Relaxed crystal structures

MgAl3O (P4/mmm), relaxed in r2SCAN:
{"group": "P4/mmm", "cell": {"a": 2.825, "c": 18.047}, "sites": [["Mg", "2g", 0, 0, 0.1356], ["Al", "1c", 0.5, 0.5, 0], ["Al", "1d", 0.5, 0.5, 0.5], ["Al", "2g", 0, 0, 0.3904], ["Al", "2h", 0.5, 0.5, 0.2799], ["O", "2h", 0.5, 0.5, 0.1053]]}

MgAl3O (P4/nmm), relaxed in r2SCAN:
{"group": "P4/nmm", "origin": 2, "cell": {"a": 2.876, "c": 33.765}, "sites": [["Mg", "2c", 0.25, 0.25, 0.0318], ["O", "2c", 0.75, 0.75, 0.0318], ["Mg", "2c", 0.75, 0.75, 0.0957], ["O", "2c", 0.25, 0.25, 0.0956], ["Al", "2c", 0.25, 0.25, 0.1805], ["Al", "2c", 0.75, 0.75, 0.2395], ["Al", "2c", 0.25, 0.25, 0.2978], ["Al", "2c", 0.75, 0.75, 0.3556], ["Al", "2c", 0.25, 0.25, 0.4133], ["Al", "2c", 0.75, 0.75, 0.471]]}

MgAl3O (P3m1), relaxed in r2SCAN:
{"group": "P3m1", "cell": {"a": 2.902, "c": 37.146}, "sites": [["Mg", "1a", 0, 0, 0], ["O", "1b", "1/3", "2/3", 0.0349], ["Mg", "1c", "2/3", "1/3", 0.0671], ["O", "1a", 0, 0, 0.1007], ["Mg", "1b", "1/3", "2/3", 0.1329], ["O", "1c", "2/3", "1/3", 0.1666], ["Mg", "1a", 0, 0, 0.1989], ["O", "1b", "1/3", "2/3", 0.2322], ["Al", "1c", "2/3", "1/3", 0.2693], ["Al", "1a", 0, 0, 0.3271], ["Al", "1b", "1/3", "2/3", 0.3883], ["Al", "1c", "2/3", "1/3", 0.449], ["Al", "1a", 0, 0, 0.5096], ["Al", "1b", "1/3", "2/3", 0.5702], ["Al", "1c", "2/3", "1/3", 0.6311], ["Al", "1a", 0, 0, 0.6919], ["Al", "1b", "1/3", "2/3", 0.7526], ["Al", "1c", "2/3", "1/3", 0.8135], ["Al", "1a", 0, 0, 0.8746], ["Al", "1b", "1/3", "2/3", 0.9353]]}

MgAl3O (P3m1), no spin, relaxed in r2SCAN:
{"group": "P3m1", "cell": {"a": 2.928, "c": 37.179}, "sites": [["Mg", "1a", 0, 0, 0], ["O", "1b", "1/3", "2/3", 0.0315], ["Mg", "1c", "2/3", "1/3", 0.0663], ["O", "1a", 0, 0, 0.0971], ["Mg", "1b", "1/3", "2/3", 0.132], ["O", "1c", "2/3", "1/3", 0.1628], ["Mg", "1a", 0, 0, 0.1978], ["O", "1b", "1/3", "2/3", 0.2264], ["Al", "1b", "1/3", "2/3", 0.273], ["Al", "1a", 0, 0, 0.3318], ["Al", "1c", "2/3", "1/3", 0.3926], ["Al", "1b", "1/3", "2/3", 0.4527], ["Al", "1a", 0, 0, 0.5128], ["Al", "1c", "2/3", "1/3", 0.5731], ["Al", "1b", "1/3", "2/3", 0.6336], ["Al", "1a", 0, 0, 0.6939], ["Al", "1c", "2/3", "1/3", 0.7542], ["Al", "1b", "1/3", "2/3", 0.8148], ["Al", "1a", 0, 0, 0.8753], ["Al", "1c", "2/3", "1/3", 0.9353]]}

MgAl3O (P-3m1), relaxed in r2SCAN:
{"group": "P-3m1", "cell": {"a": 2.948, "c": 37.567}, "sites": [["Mg", "1a", 0, 0, 0], ["O", "2d", "1/3", "2/3", 0.0324], ["Mg", "2d", "2/3", "1/3", 0.0649], ["O", "2c", 0, 0, 0.0948], ["Al", "2c", 0, 0, 0.1402], ["Al", "2d", "1/3", "2/3", 0.1978], ["Al", "2d", "2/3", "1/3", 0.2575], ["Al", "2c", 0, 0, 0.3168], ["Al", "2d", "1/3", "2/3", 0.3757], ["Al", "2d", "2/3", "1/3", 0.4351], ["Mg", "1b", 0, 0, 0.5]]}

MgAl3O (P3m1), relaxed in r2SCAN:
{"group": "P3m1", "cell": {"a": 2.893, "c": 39.629}, "sites": [["Mg", "1a", 0, 0, 0], ["O", "1b", "1/3", "2/3", 0.0327], ["Mg", "1c", "2/3", "1/3", 0.0629], ["O", "1a", 0, 0, 0.0944], ["Mg", "1b", "1/3", "2/3", 0.1248], ["O", "1c", "2/3", "1/3", 0.156], ["Al", "1a", 0, 0, 0.1897], ["O", "1b", "1/3", "2/3", 0.2068], ["Mg", "1c", "2/3", "1/3", 0.302], ["Al", "1a", 0, 0, 0.3648], ["Al", "1b", "1/3", "2/3", 0.4224], ["Al", "1c", "2/3", "1/3", 0.4797], ["Al", "1a", 0, 0, 0.5373], ["Al", "1b", "1/3", "2/3", 0.5947], ["Al", "1c", "2/3", "1/3", 0.6522], ["Al", "1a", 0, 0, 0.7094], ["Al", "1b", "1/3", "2/3", 0.7667], ["Al", "1c", "2/3", "1/3", 0.8241], ["Al", "1a", 0, 0, 0.8818], ["Al", "1b", "1/3", "2/3", 0.939]]}

MgAl3O (P3m1), no spin, relaxed in r2SCAN:
{"group": "P3m1", "cell": {"a": 2.933, "c": 39.52}, "sites": [["Mg", "1a", 0, 0, 0], ["O", "1b", "1/3", "2/3", 0.0304], ["Mg", "1c", "2/3", "1/3", 0.0623], ["O", "1a", 0, 0, 0.092], ["Mg", "1b", "1/3", "2/3", 0.1241], ["O", "1c", "2/3", "1/3", 0.1519], ["Al", "1c", "2/3", "1/3", 0.195], ["O", "1a", 0, 0, 0.2093], ["Mg", "1b", "1/3", "2/3", 0.3088], ["Al", "1a", 0, 0, 0.3712], ["Al", "1c", "2/3", "1/3", 0.4282], ["Al", "1b", "1/3", "2/3", 0.4849], ["Al", "1a", 0, 0, 0.5419], ["Al", "1c", "2/3", "1/3", 0.5988], ["Al", "1b", "1/3", "2/3", 0.6557], ["Al", "1a", 0, 0, 0.7123], ["Al", "1c", "2/3", "1/3", 0.769], ["Al", "1b", "1/3", "2/3", 0.826], ["Al", "1a", 0, 0, 0.883], ["Al", "1c", "2/3", "1/3", 0.9395]]}

MgAl3O (P3m1), relaxed in r2SCAN:
{"group": "P3m1", "cell": {"a": 2.908, "c": 147.83}, "sites": [["Mg", "1a", 0, 0, 0], ["O", "1b", "1/3", "2/3", 0.0083], ["Mg", "1c", "2/3", "1/3", 0.0167], ["O", "1a", 0, 0, 0.0248], ["Mg", "1b", "1/3", "2/3", 0.0332], ["O", "1c", "2/3", "1/3", 0.0414], ["Mg", "1a", 0, 0, 0.0498], ["O", "1b", "1/3", "2/3", 0.0579], ["Mg", "1c", "2/3", "1/3", 0.0663], ["O", "1a", 0, 0, 0.0745], ["Mg", "1b", "1/3", "2/3", 0.0829], ["O", "1c", "2/3", "1/3", 0.091], ["Mg", "1a", 0, 0, 0.0994], ["O", "1b", "1/3", "2/3", 0.1076], ["Mg", "1c", "2/3", "1/3", 0.116], ["O", "1a", 0, 0, 0.1241], ["Mg", "1b", "1/3", "2/3", 0.1325], ["O", "1c", "2/3", "1/3", 0.1406], ["Mg", "1a", 0, 0, 0.149], ["O", "1b", "1/3", "2/3", 0.1572], ["Mg", "1c", "2/3", "1/3", 0.1656], ["O", "1a", 0, 0, 0.1737], ["Mg", "1b", "1/3", "2/3", 0.1821], ["O", "1c", "2/3", "1/3", 0.1903], ["Mg", "1a", 0, 0, 0.1987], ["O", "1b", "1/3", "2/3", 0.2068], ["Mg", "1c", "2/3", "1/3", 0.2152], ["O", "1a", 0, 0, 0.2234], ["Mg", "1b", "1/3", "2/3", 0.2318], ["O", "1c", "2/3", "1/3", 0.2399], ["Mg", "1a", 0, 0, 0.2483], ["O", "1b", "1/3", "2/3", 0.2559], ["Al", "1b", "1/3", "2/3", 0.2675], ["Al", "1a", 0, 0, 0.2823], ["Al", "1c", "2/3", "1/3", 0.2976], ["Al", "1b", "1/3", "2/3", 0.3129], ["Al", "1a", 0, 0, 0.3281], ["Al", "1c", "2/3", "1/3", 0.3433], ["Al", "1b", "1/3", "2/3", 0.3586], ["Al", "1a", 0, 0, 0.3739], ["Al", "1c", "2/3", "1/3", 0.3891], ["Al", "1b", "1/3", "2/3", 0.4043], ["Al", "1a", 0, 0, 0.4196], ["Al", "1c", "2/3", "1/3", 0.4348], ["Al", "1b", "1/3", "2/3", 0.4501], ["Al", "1a", 0, 0, 0.4653], ["Al", "1c", "2/3", "1/3", 0.4806], ["Al", "1b", "1/3", "2/3", 0.4958], ["Al", "1a", 0, 0, 0.5111], ["Al", "1c", "2/3", "1/3", 0.5263], ["Al", "1b", "1/3", "2/3", 0.5416], ["Al", "1a", 0, 0, 0.5568], ["Al", "1c", "2/3", "1/3", 0.5721], ["Al", "1b", "1/3", "2/3", 0.5873], ["Al", "1a", 0, 0, 0.6026], ["Al", "1c", "2/3", "1/3", 0.6178], ["Al", "1b", "1/3", "2/3", 0.6331], ["Al", "1a", 0, 0, 0.6483], ["Al", "1c", "2/3", "1/3", 0.6636], ["Al", "1b", "1/3", "2/3", 0.6788], ["Al", "1a", 0, 0, 0.6941], ["Al", "1c", "2/3", "1/3", 0.7093], ["Al", "1b", "1/3", "2/3", 0.7246], ["Al", "1a", 0, 0, 0.7399], ["Al", "1c", "2/3", "1/3", 0.7551], ["Al", "1b", "1/3", "2/3", 0.7703], ["Al", "1a", 0, 0, 0.7856], ["Al", "1c", "2/3", "1/3", 0.8008], ["Al", "1b", "1/3", "2/3", 0.8161], ["Al", "1a", 0, 0, 0.8313], ["Al", "1c", "2/3", "1/3", 0.8466], ["Al", "1b", "1/3", "2/3", 0.8618], ["Al", "1a", 0, 0, 0.8771], ["Al", "1c", "2/3", "1/3", 0.8924], ["Al", "1b", "1/3", "2/3", 0.9076], ["Al", "1a", 0, 0, 0.9229], ["Al", "1c", "2/3", "1/3", 0.9381], ["Al", "1b", "1/3", "2/3", 0.9534], ["Al", "1a", 0, 0, 0.9687], ["Al", "1c", "2/3", "1/3", 0.9839]]}

MgAl3O (P4/nmm), relaxed in r2SCAN:
{"group": "P4/nmm", "origin": 2, "cell": {"a": 2.892, "c": 129.808}, "sites": [["Mg", "2c", 0.25, 0.25, 0.0082], ["O", "2c", 0.75, 0.75, 0.0082], ["Mg", "2c", 0.75, 0.75, 0.0247], ["O", "2c", 0.25, 0.25, 0.0247], ["Mg", "2c", 0.25, 0.25, 0.0412], ["O", "2c", 0.75, 0.75, 0.0412], ["Mg", "2c", 0.75, 0.75, 0.0577], ["O", "2c", 0.25, 0.25, 0.0577], ["Mg", "2c", 0.25, 0.25, 0.0742], ["O", "2c", 0.75, 0.75, 0.0742], ["Mg", "2c", 0.75, 0.75, 0.0907], ["O", "2c", 0.25, 0.25, 0.0907], ["Mg", "2c", 0.25, 0.25, 0.1071], ["O", "2c", 0.75, 0.75, 0.1072], ["Mg", "2c", 0.75, 0.75, 0.1237], ["O", "2c", 0.25, 0.25, 0.1237], ["Al", "2c", 0.25, 0.25, 0.1455], ["Al", "2c", 0.75, 0.75, 0.1609], ["Al", "2c", 0.25, 0.25, 0.1761], ["Al", "2c", 0.75, 0.75, 0.1912], ["Al", "2c", 0.25, 0.25, 0.2064], ["Al", "2c", 0.75, 0.75, 0.2214], ["Al", "2c", 0.25, 0.25, 0.2364], ["Al", "2c", 0.75, 0.75, 0.2515], ["Al", "2c", 0.25, 0.25, 0.2666], ["Al", "2c", 0.75, 0.75, 0.2816], ["Al", "2c", 0.25, 0.25, 0.2967], ["Al", "2c", 0.75, 0.75, 0.3118], ["Al", "2c", 0.25, 0.25, 0.3269], ["Al", "2c", 0.75, 0.75, 0.342], ["Al", "2c", 0.25, 0.25, 0.357], ["Al", "2c", 0.75, 0.75, 0.3721], ["Al", "2c", 0.25, 0.25, 0.3871], ["Al", "2c", 0.75, 0.75, 0.4022], ["Al", "2c", 0.25, 0.25, 0.4172], ["Al", "2c", 0.75, 0.75, 0.4323], ["Al", "2c", 0.25, 0.25, 0.4473], ["Al", "2c", 0.75, 0.75, 0.4624], ["Al", "2c", 0.25, 0.25, 0.4774], ["Al", "2c", 0.75, 0.75, 0.4925]]}

MgAl3O (P21/m), relaxed in r2SCAN:
{"group": "P2_1/m", "cell": {"a": 6.975, "b": 3.014, "c": 8.11, "beta": 66.65}, "sites": [["Mg", "2e", 0.1071, 0.25, 0.0903], ["O", "2e", 0.0854, 0.25, 0.8456], ["Al", "2e", 0.332, 0.25, 0.659], ["Al", "2e", 0.805, 0.25, 0.5704], ["Al", "2e", 0.4733, 0.25, 0.1535]]}

MgAl3O (P4/nmm), relaxed in r2SCAN:
{"group": "P4/nmm", "origin": 2, "cell": {"a": 2.881, "c": 66.074}, "sites": [["Mg", "2c", 0.25, 0.25, 0.0162], ["Mg", "2c", 0.25, 0.25, 0.0812], ["Mg", "2c", 0.25, 0.25, 0.8862], ["Mg", "2c", 0.25, 0.25, 0.9513], ["Al", "2c", 0.25, 0.25, 0.1571], ["Al", "2c", 0.25, 0.25, 0.2174], ["Al", "2c", 0.25, 0.25, 0.2771], ["Al", "2c", 0.25, 0.25, 0.3363], ["Al", "2c", 0.25, 0.25, 0.3958], ["Al", "2c", 0.25, 0.25, 0.4553], ["Al", "2c", 0.25, 0.25, 0.5149], ["Al", "2c", 0.25, 0.25, 0.5745], ["Al", "2c", 0.25, 0.25, 0.6339], ["Al", "2c", 0.25, 0.25, 0.6933], ["Al", "2c", 0.25, 0.25, 0.7527], ["Al", "2c", 0.25, 0.25, 0.8126], ["O", "2c", 0.25, 0.25, 0.0487], ["O", "2c", 0.25, 0.25, 0.1137], ["O", "2c", 0.25, 0.25, 0.9188], ["O", "2c", 0.25, 0.25, 0.9838]]}
